Relaxed structures: Fd-3m TiW(111) [bcc (111)] on P21/m In6S7(001)

4 cells of TiW(111) on 2 of In6S7(001), with [1-21] along [010]; the film is strained by +1.8% and +0.1% in the plane and −0.9% along its normal. The learned potential PET-MAD placed the film on the substrate, for up to three pairs of terminations. DFT then relaxed up to 6 Å on each side of the interface, with the rest of the substrate held and the rest of the film rigid, and the same atoms of each slab alone.

The interface (48 In, 56 S, 32 Ti and 32 W atoms), relaxed in r2SCAN+rVV10:
168
Lattice="7.7715 0 0 0 9.1297 0 0 0 60.48" pbc="T T F"
S 2.909 2.043 6.601
S 6.795 2.043 6.601
In 0.966 0.602 7.629
In 4.851 0.602 7.629
S 2.907 8.005 7.827
S 6.793 8.005 7.827
In 2.911 3.387 8.732
In 6.797 3.387 8.732
In 2.91 6.072 9.442
In 6.796 6.072 9.442
S 0.969 2.06 9.75
S 4.854 2.06 9.75
S 0.967 6.822 10.917
S 4.853 6.822 10.917
In 2.925 0.191 11.289
In 6.811 0.191 11.289
S 2.914 3.964 12.297
S 6.8 3.964 12.297
In 0.971 5.416 13.136
In 4.857 5.416 13.136
S 0.971 1.024 13.366
S 4.857 1.024 13.366
S 2.914 7.007 14.345
S 6.8 7.007 14.345
In 2.914 2.481 14.362
In 6.8 2.481 14.362
S 0.971 4.149 15.44
S 4.857 4.149 15.44
In 0.971 8.675 15.424
In 4.857 8.675 15.424
S 2.914 1.002 16.419
S 6.8 1.002 16.419
In 2.914 5.74 16.65
In 6.8 5.74 16.65
S 0.971 7.192 17.489
S 4.857 7.192 17.489
In 0.971 1.531 18.685
In 4.857 1.531 18.685
S 2.914 4.174 18.718
S 6.8 4.174 18.718
In 0.971 5.013 20.133
In 4.857 5.013 20.133
S 2.914 8.974 20.356
S 6.8 8.974 20.356
In 0.971 7.532 21.263
In 4.857 7.532 21.263
S 0.971 2.985 21.785
S 4.857 2.985 21.785
In 2.914 1.302 22.529
In 6.8 1.302 22.529
S 2.914 5.826 23.217
S 6.8 5.826 23.217
S 0.971 8.881 23.411
S 4.857 8.881 23.411
In 0.971 4.276 24.099
In 4.857 4.276 24.099
S 2.914 2.593 24.842
S 6.8 2.593 24.842
In 2.914 7.176 25.364
In 6.8 7.176 25.364
S 0.971 5.734 26.271
S 4.857 5.734 26.271
In 2.914 0.565 26.494
In 6.8 0.565 26.494
S 0.971 1.404 27.909
S 4.857 1.404 27.909
In 2.914 4.047 27.942
In 6.8 4.047 27.942
S 2.914 7.516 29.139
S 6.8 7.516 29.139
In 0.971 8.967 29.978
In 4.857 8.967 29.978
S 0.971 4.576 30.208
S 4.857 4.576 30.208
S 2.914 1.429 31.187
S 6.8 1.429 31.187
In 2.914 6.032 31.204
In 6.8 6.032 31.204
In 0.971 3.097 32.266
In 4.857 3.097 32.266
S 0.971 7.7 32.282
S 4.857 7.7 32.282
S 2.914 4.553 33.261
S 6.8 4.553 33.261
In 2.914 0.162 33.492
In 6.8 0.162 33.492
S 0.971 1.614 34.331
S 4.857 1.614 34.331
In 0.959 5.449 35.402
In 4.878 5.492 35.385
S 2.948 7.839 35.591
S 6.877 7.877 35.79
In 4.873 0.026 36.662
S 6.592 3.878 37.024
In 0.686 2.164 37.149
In 1.221 8.546 37.428
S 2.594 3.852 37.576
In 4.617 2.436 38.021
S 4.208 7.936 39.232
S 0.743 5.991 39.322
In 3.911 5.403 39.575
In 6.769 3.528 39.674
S 7.277 8.91 39.923
S 2.608 1.5 40.093
Ti 6.307 6.682 40.188
Ti 1.788 3.698 40.261
Ti 1.771 8.213 40.285
Ti 5.234 0.908 40.46
Ti 0.445 1.434 41.379
Ti 4.353 3.438 41.388
Ti 0.61 5.8 41.68
Ti 4.272 7.902 41.694
W 6.983 8.129 42.333
W 3.064 1.226 42.423
W 6.942 3.555 42.446
W 3.109 5.728 42.469
W 5.625 1.244 43.236
W 5.705 5.829 43.245
W 1.772 3.551 43.263
W 1.803 8.109 43.251
Ti 0.47 1.258 44.17
Ti 4.396 3.514 44.185
Ti 0.484 5.859 44.261
Ti 4.39 8.105 44.276
Ti 3.053 1.265 45.098
Ti 6.961 3.54 45.083
Ti 3.091 5.804 45.098
Ti 6.973 8.12 45.069
W 5.668 1.255 45.977
W 1.782 3.538 45.977
W 5.668 5.82 45.977
W 1.782 8.102 45.977
W 0.487 1.255 46.883
W 4.373 3.538 46.883
W 0.487 5.82 46.883
W 4.373 8.102 46.883
Ti 3.078 1.255 47.79
Ti 6.963 3.538 47.79
Ti 3.078 5.82 47.79
Ti 6.963 8.102 47.79
Ti 5.668 1.255 48.696
Ti 1.782 3.538 48.696
Ti 5.668 5.82 48.696
Ti 1.782 8.102 48.696
W 0.491 1.254 49.59
W 4.376 3.536 49.59
W 0.491 5.818 49.59
W 4.376 8.101 49.59
W 3.083 1.253 50.489
W 6.968 3.535 50.489
W 3.083 5.818 50.489
W 6.968 8.1 50.489
Ti 5.673 1.254 51.414
Ti 1.787 3.537 51.414
Ti 5.673 5.819 51.414
Ti 1.787 8.101 51.414
Ti 0.494 1.255 52.373
Ti 4.38 3.537 52.373
Ti 0.494 5.82 52.373
Ti 4.38 8.102 52.373
W 3.09 1.252 53.127
W 6.976 3.534 53.127
W 3.09 5.816 53.127
W 6.976 8.099 53.127
W 5.671 1.249 53.909
W 1.786 3.532 53.909
W 5.671 5.814 53.909
W 1.786 8.097 53.909

The strained slab of Fd-3m TiW(111) [bcc (111)] alone (32 Ti and 32 W atoms), relaxed in r2SCAN+rVV10:
64
Lattice="7.7715 0 0 0 9.1297 0 0 0 26.88" pbc="T T F"
Ti 2.187 8.605 6.729
Ti 5.384 1.657 6.838
Ti 1.53 3.153 6.804
Ti 6.149 5.609 6.811
Ti 0.363 1.096 7.71
Ti 4.231 3.807 7.692
Ti 0.725 5.857 7.686
Ti 4.51 8.125 7.679
W 3.095 1.33 8.435
W 6.982 3.559 8.41
W 3.126 5.949 8.648
W 6.99 8.053 8.6
W 5.687 1.285 9.406
W 1.795 3.597 9.402
W 5.707 5.882 9.405
W 1.812 8.131 9.386
Ti 0.514 1.298 10.323
Ti 4.406 3.569 10.335
Ti 4.383 8.188 10.344
Ti 0.506 5.828 10.354
Ti 3.088 1.315 11.178
Ti 6.978 3.565 11.161
Ti 3.103 5.868 11.239
Ti 6.99 8.14 11.213
W 5.691 1.3 12.118
W 1.805 3.583 12.118
W 5.691 5.865 12.118
W 1.805 8.148 12.118
W 0.509 1.3 13.024
W 4.395 3.583 13.024
W 0.509 5.865 13.024
W 4.395 8.148 13.024
Ti 3.1 1.3 13.931
Ti 6.986 3.583 13.931
Ti 3.1 5.865 13.931
Ti 6.986 8.148 13.931
Ti 5.691 1.3 14.838
Ti 1.805 3.583 14.838
Ti 5.691 5.865 14.838
Ti 1.805 8.148 14.838
W 0.513 1.299 15.731
W 4.399 3.581 15.731
W 0.513 5.864 15.731
W 4.399 8.146 15.731
W 3.105 1.298 16.63
W 6.991 3.581 16.63
W 3.105 5.863 16.63
W 6.991 8.146 16.63
Ti 5.695 1.3 17.556
Ti 1.81 3.582 17.556
Ti 5.695 5.864 17.556
Ti 1.81 8.147 17.556
Ti 0.516 1.3 18.515
Ti 4.402 3.583 18.515
Ti 0.516 5.865 18.515
Ti 4.402 8.148 18.515
W 3.113 1.297 19.268
W 6.998 3.579 19.268
W 3.113 5.862 19.268
W 6.998 8.144 19.268
W 5.694 1.295 20.051
W 1.808 3.577 20.051
W 5.694 5.86 20.051
W 1.808 8.142 20.051

The interface (48 In, 56 S, 32 Ti and 32 W atoms), relaxed in r2SCAN+rVV10:
168
Lattice="7.7715 0 0 0 9.1297 0 0 0 61.44" pbc="T T F"
S 2.909 2.043 6.913
S 6.795 2.043 6.913
In 0.966 0.602 7.941
In 4.851 0.602 7.941
S 2.907 8.005 8.139
S 6.793 8.005 8.139
In 2.911 3.387 9.045
In 6.797 3.387 9.045
In 2.91 6.072 9.755
In 6.796 6.072 9.755
S 0.969 2.06 10.062
S 4.854 2.06 10.062
S 0.967 6.822 11.23
S 4.853 6.822 11.23
In 2.925 0.191 11.601
In 6.811 0.191 11.601
S 2.914 3.964 12.609
S 6.8 3.964 12.609
In 0.971 5.416 13.448
In 4.857 5.416 13.448
S 0.971 1.024 13.678
S 4.857 1.024 13.678
In 2.914 2.481 14.674
In 6.8 2.481 14.674
S 2.914 7.007 14.658
S 6.8 7.007 14.658
In 0.971 8.675 15.736
In 4.857 8.675 15.736
S 0.971 4.149 15.753
S 4.857 4.149 15.753
S 2.914 1.002 16.732
S 6.8 1.002 16.732
In 2.914 5.74 16.962
In 6.8 5.74 16.962
S 0.971 7.192 17.801
S 4.857 7.192 17.801
In 0.971 1.531 18.998
In 4.857 1.531 18.998
S 2.914 4.174 19.03
S 6.8 4.174 19.03
In 0.971 5.013 20.445
In 4.857 5.013 20.445
S 2.914 8.974 20.669
S 6.8 8.974 20.669
In 0.971 7.532 21.576
In 4.857 7.532 21.576
S 0.971 2.985 22.098
S 4.857 2.985 22.098
In 2.914 1.302 22.841
In 6.8 1.302 22.841
S 2.914 5.826 23.529
S 6.8 5.826 23.529
S 0.971 8.881 23.723
S 4.857 8.881 23.723
In 0.971 4.276 24.411
In 4.857 4.276 24.411
S 2.914 2.593 25.154
S 6.8 2.593 25.154
In 2.914 7.176 25.677
In 6.8 7.176 25.677
S 0.971 5.734 26.584
S 4.857 5.734 26.584
In 2.914 0.565 26.807
In 6.8 0.565 26.807
S 0.971 1.404 28.222
S 4.857 1.404 28.222
In 2.914 4.047 28.254
In 6.8 4.047 28.254
S 2.914 7.516 29.451
S 6.8 7.516 29.451
In 0.971 8.967 30.29
In 4.857 8.967 30.29
S 0.971 4.576 30.52
S 4.857 4.576 30.52
S 2.914 1.429 31.499
S 6.8 1.429 31.499
In 2.914 6.032 31.516
In 6.8 6.032 31.516
In 0.971 3.097 32.578
In 4.857 3.097 32.578
S 0.971 7.7 32.594
S 4.857 7.7 32.594
S 2.914 4.553 33.574
S 6.8 4.553 33.574
In 2.914 0.162 33.804
In 6.8 0.162 33.804
S 0.971 1.614 34.643
S 4.857 1.614 34.643
In 4.648 5.314 35.715
In 0.673 5.406 35.824
S 2.956 7.628 35.771
S 7.012 7.815 35.917
In 4.916 1.931 37.404
In 0.661 2.226 37.401
In 4.932 8.193 37.417
S 2.913 3.553 37.583
In 1.221 8.555 37.795
S 6.467 3.788 38.409
In 5.174 5.836 39.211
S 7.468 7.29 39.791
S 4.468 1.192 39.995
In 2.884 3.757 40.142
S 7.666 1.488 40.612
S 2.936 7.526 40.581
Ti 5.891 3.353 40.844
Ti 5.367 8.174 40.858
Ti 2.188 0.985 40.956
Ti 1.258 5.862 41.011
W 4.272 5.754 41.92
W 0.531 3.455 42.04
W 0.41 8.143 42.008
W 4.394 1.296 42.356
W 6.853 5.724 42.812
W 6.965 1.185 42.944
W 3.042 3.51 42.931
W 2.997 8.04 42.959
Ti 5.636 3.495 43.73
Ti 5.611 8.056 43.699
Ti 1.786 1.203 43.816
Ti 1.702 5.747 43.768
Ti 4.337 5.793 44.634
Ti 0.425 3.486 44.711
Ti 0.407 8.044 44.695
Ti 4.332 1.196 44.864
W 6.934 1.197 45.647
W 3.026 3.511 45.62
W 6.9 5.762 45.55
W 3.013 8.028 45.633
W 1.713 1.194 46.503
W 5.599 3.477 46.503
W 1.713 5.759 46.503
W 5.599 8.042 46.503
Ti 4.303 1.194 47.409
Ti 0.418 3.477 47.409
Ti 4.303 5.759 47.409
Ti 0.418 8.042 47.409
Ti 6.894 1.194 48.316
Ti 3.008 3.477 48.316
Ti 6.894 5.759 48.316
Ti 3.008 8.042 48.316
W 1.713 1.194 49.223
W 5.599 3.477 49.223
W 1.713 5.759 49.223
W 5.599 8.042 49.223
W 4.305 1.194 50.126
W 0.419 3.477 50.126
W 4.305 5.759 50.126
W 0.419 8.042 50.126
Ti 6.896 1.195 51.008
Ti 3.01 3.478 51.008
Ti 6.896 5.76 51.008
Ti 3.01 8.043 51.008
Ti 1.719 1.197 51.945
Ti 5.605 3.479 51.945
Ti 1.719 5.762 51.945
Ti 5.605 8.044 51.945
W 4.315 1.193 52.909
W 0.43 3.475 52.909
W 4.315 5.758 52.909
W 0.43 8.04 52.909
W 6.915 1.189 53.591
W 3.03 3.471 53.591
W 6.915 5.754 53.591
W 3.03 8.036 53.591
Ti 1.735 1.197 54.578
Ti 5.621 3.479 54.578
Ti 1.735 5.762 54.578
Ti 5.621 8.044 54.578

The strained slab of Fd-3m TiW(111) [bcc (111)] alone (32 Ti and 32 W atoms), relaxed in r2SCAN+rVV10:
64
Lattice="7.7715 0 0 0 9.1297 0 0 0 26.88" pbc="T T F"
Ti 1.837 1.234 6.761
Ti 5.722 3.514 6.761
Ti 1.835 5.803 6.761
Ti 5.717 8.076 6.761
W 4.413 1.23 7.734
W 0.527 3.513 7.734
W 4.412 5.795 7.734
W 0.526 8.079 7.734
W 7.006 1.23 8.413
W 3.12 3.513 8.413
W 7.005 5.795 8.413
W 3.12 8.078 8.412
Ti 1.831 1.231 9.347
Ti 5.717 3.512 9.347
Ti 1.831 5.795 9.347
Ti 5.717 8.077 9.347
Ti 4.41 1.23 10.274
Ti 0.525 3.513 10.274
Ti 4.41 5.794 10.274
Ti 0.525 8.077 10.274
W 7.004 1.23 11.169
W 3.118 3.512 11.169
W 7.004 5.795 11.168
W 3.118 8.077 11.168
W 1.8 1.231 12.081
W 5.686 3.513 12.081
W 1.8 5.795 12.081
W 5.686 8.078 12.081
Ti 4.391 1.231 12.988
Ti 0.505 3.513 12.988
Ti 4.391 5.795 12.988
Ti 0.505 8.078 12.988
Ti 6.981 1.231 13.895
Ti 3.096 3.513 13.895
Ti 6.981 5.795 13.895
Ti 3.096 8.078 13.895
W 1.8 1.231 14.801
W 5.686 3.513 14.801
W 1.8 5.795 14.801
W 5.686 8.078 14.801
W 4.393 1.231 15.704
W 0.507 3.513 15.704
W 4.393 5.795 15.704
W 0.507 8.078 15.704
Ti 6.984 1.231 16.587
Ti 3.098 3.514 16.587
Ti 6.984 5.796 16.587
Ti 3.098 8.079 16.587
Ti 1.806 1.233 17.524
Ti 5.692 3.516 17.524
Ti 1.806 5.798 17.524
Ti 5.692 8.08 17.524
W 4.403 1.229 18.487
W 0.517 3.511 18.487
W 4.403 5.794 18.487
W 0.517 8.076 18.487
W 7.003 1.225 19.17
W 3.117 3.508 19.17
W 7.003 5.79 19.17
W 3.117 8.072 19.17
Ti 1.822 1.233 20.156
Ti 5.708 3.515 20.156
Ti 1.822 5.798 20.156
Ti 5.708 8.08 20.156

The interface (48 In, 56 S, 32 Ti and 32 W atoms), relaxed in r2SCAN+rVV10:
168
Lattice="7.7715 0 0 0 9.1297 0 0 0 61.44" pbc="T T F"
S 2.909 2.043 6.827
S 6.795 2.043 6.827
In 0.966 0.602 7.856
In 4.851 0.602 7.856
S 2.907 8.005 8.053
S 6.793 8.005 8.053
In 2.911 3.387 8.959
In 6.797 3.387 8.959
In 2.91 6.072 9.669
In 6.796 6.072 9.669
S 0.969 2.06 9.976
S 4.854 2.06 9.976
S 0.967 6.822 11.144
S 4.853 6.822 11.144
In 2.925 0.191 11.515
In 6.811 0.191 11.515
S 2.914 3.964 12.523
S 6.8 3.964 12.523
In 0.971 5.416 13.362
In 4.857 5.416 13.362
S 0.971 1.024 13.593
S 4.857 1.024 13.593
In 2.914 2.481 14.588
In 6.8 2.481 14.588
S 2.914 7.007 14.572
S 6.8 7.007 14.572
S 0.971 4.149 15.667
S 4.857 4.149 15.667
In 0.971 8.675 15.65
In 4.857 8.675 15.65
S 2.914 1.002 16.646
S 6.8 1.002 16.646
In 2.914 5.74 16.876
In 6.8 5.74 16.876
S 0.971 7.192 17.715
S 4.857 7.192 17.715
In 0.971 1.531 18.912
In 4.857 1.531 18.912
S 2.914 4.174 18.944
S 6.8 4.174 18.944
In 0.971 5.013 20.359
In 4.857 5.013 20.359
S 2.914 8.974 20.583
S 6.8 8.974 20.583
In 0.971 7.532 21.49
In 4.857 7.532 21.49
S 0.971 2.985 22.012
S 4.857 2.985 22.012
In 2.914 1.302 22.755
In 6.8 1.302 22.755
S 2.914 5.826 23.443
S 6.8 5.826 23.443
S 0.971 8.881 23.637
S 4.857 8.881 23.637
In 0.971 4.276 24.325
In 4.857 4.276 24.325
S 2.914 2.593 25.068
S 6.8 2.593 25.068
In 2.914 7.176 25.591
In 6.8 7.176 25.591
S 0.971 5.734 26.498
S 4.857 5.734 26.498
In 2.914 0.565 26.721
In 6.8 0.565 26.721
S 0.971 1.404 28.136
S 4.857 1.404 28.136
In 2.914 4.047 28.168
In 6.8 4.047 28.168
S 2.914 7.516 29.365
S 6.8 7.516 29.365
In 0.971 8.967 30.204
In 4.857 8.967 30.204
S 0.971 4.576 30.435
S 4.857 4.576 30.435
S 2.914 1.429 31.414
S 6.8 1.429 31.414
In 2.914 6.032 31.43
In 6.8 6.032 31.43
In 0.971 3.097 32.492
In 4.857 3.097 32.492
S 0.971 7.7 32.509
S 4.857 7.7 32.509
S 2.914 4.553 33.488
S 6.8 4.553 33.488
In 2.914 0.162 33.718
In 6.8 0.162 33.718
S 0.971 1.614 34.557
S 4.857 1.614 34.557
In 4.844 5.238 35.707
S 2.841 7.758 35.749
In 1.028 5.175 35.792
S 6.812 7.782 35.797
In 0.946 9.087 36.885
S 2.949 3.572 37.326
In 4.796 8.375 37.324
S 6.891 3.506 37.387
In 4.851 2.021 37.507
In 1.111 2.202 38.566
In 7.477 5.122 39.435
In 4.699 6.5 39.372
S 6.932 8.163 40.271
S 2.839 8.503 40.465
S 2.935 3.818 40.619
S 6.208 2.281 40.802
W 4.927 0.207 41.389
W 1.015 2.577 41.373
W 1.031 7.031 41.403
W 5.049 4.721 41.455
W 7.571 0.373 42.179
W 7.575 4.765 42.23
W 3.691 6.918 42.168
W 3.781 2.377 42.292
Ti 6.253 7.092 42.692
Ti 2.337 0.221 42.841
Ti 2.396 4.765 42.922
Ti 6.303 2.525 43.226
Ti 4.963 0.15 43.917
Ti 1.07 7.107 43.898
Ti 1.12 2.542 43.984
Ti 4.999 4.796 44
W 3.675 7.048 44.844
W 7.577 0.242 44.851
W 3.689 2.473 44.892
W 7.581 4.811 44.899
W 2.364 0.215 45.731
W 2.379 4.804 45.747
W 6.257 7.083 45.716
W 6.262 2.514 45.812
Ti 4.954 0.232 46.655
Ti 1.068 2.514 46.655
Ti 4.954 4.796 46.655
Ti 1.068 7.079 46.655
Ti 7.544 0.232 47.562
Ti 3.659 2.514 47.562
Ti 7.544 4.796 47.562
Ti 3.659 7.079 47.562
W 2.363 0.232 48.468
W 6.249 2.514 48.468
W 2.363 4.796 48.468
W 6.249 7.079 48.468
W 4.954 0.232 49.375
W 1.068 2.514 49.375
W 4.954 4.796 49.375
W 1.068 7.079 49.375
Ti 7.548 0.233 50.263
Ti 3.662 2.515 50.263
Ti 7.548 4.798 50.263
Ti 3.662 7.08 50.263
Ti 2.37 0.233 51.16
Ti 6.256 2.515 51.16
Ti 2.37 4.797 51.16
Ti 6.256 7.08 51.16
W 4.969 0.232 52.105
W 1.083 2.515 52.105
W 4.969 4.797 52.105
W 1.083 7.079 52.105
W 7.561 0.231 53.054
W 3.676 2.514 53.054
W 7.561 4.796 53.054
W 3.676 7.079 53.054
Ti 2.394 0.232 53.788
Ti 6.28 2.514 53.788
Ti 2.394 4.797 53.788
Ti 6.28 7.079 53.788
Ti 4.999 0.233 54.66
Ti 1.113 2.516 54.66
Ti 4.999 4.798 54.66
Ti 1.113 7.08 54.66

The strained slab of Fd-3m TiW(111) [bcc (111)] alone (32 Ti and 32 W atoms), relaxed in r2SCAN+rVV10:
64
Lattice="7.7715 0 0 0 9.1297 0 0 0 26.88" pbc="T T F"
W 4.984 0.186 6.91
W 1.098 2.468 6.91
W 4.984 4.751 6.91
W 1.099 7.033 6.91
W 7.577 0.186 7.615
W 3.691 2.469 7.615
W 7.577 4.751 7.615
W 3.691 7.033 7.615
Ti 2.399 0.186 8.274
Ti 6.285 2.469 8.274
Ti 2.399 4.751 8.274
Ti 6.285 7.033 8.274
Ti 4.998 0.186 9.34
Ti 1.112 2.469 9.34
Ti 4.998 4.751 9.34
Ti 1.112 7.033 9.34
W 7.589 0.186 10.234
W 3.704 2.469 10.234
W 7.589 4.751 10.234
W 3.704 7.034 10.234
W 2.393 0.186 11.087
W 6.279 2.469 11.087
W 2.393 4.751 11.087
W 6.279 7.034 11.087
Ti 4.981 0.187 12.001
Ti 1.095 2.469 12.001
Ti 4.981 4.752 12.001
Ti 1.095 7.034 12.001
Ti 7.572 0.187 12.908
Ti 3.686 2.469 12.908
Ti 7.572 4.752 12.908
Ti 3.686 7.034 12.908
W 2.391 0.187 13.814
W 6.277 2.469 13.814
W 2.391 4.752 13.814
W 6.277 7.034 13.814
W 4.981 0.187 14.721
W 1.095 2.469 14.721
W 4.981 4.752 14.721
W 1.095 7.034 14.721
Ti 7.576 0.188 15.61
Ti 3.69 2.47 15.61
Ti 7.576 4.753 15.61
Ti 3.69 7.035 15.61
Ti 2.397 0.188 16.506
Ti 6.283 2.47 16.506
Ti 2.397 4.752 16.506
Ti 6.283 7.035 16.506
W 4.996 0.187 17.452
W 1.111 2.47 17.452
W 4.996 4.752 17.452
W 1.111 7.035 17.452
W 7.589 0.186 18.401
W 3.703 2.469 18.401
W 7.589 4.751 18.401
W 3.703 7.034 18.401
Ti 2.422 0.187 19.134
Ti 6.308 2.47 19.134
Ti 2.422 4.752 19.134
Ti 6.308 7.035 19.134
Ti 5.026 0.188 20.007
Ti 1.141 2.471 20.007
Ti 5.026 4.753 20.007
Ti 1.141 7.036 20.007
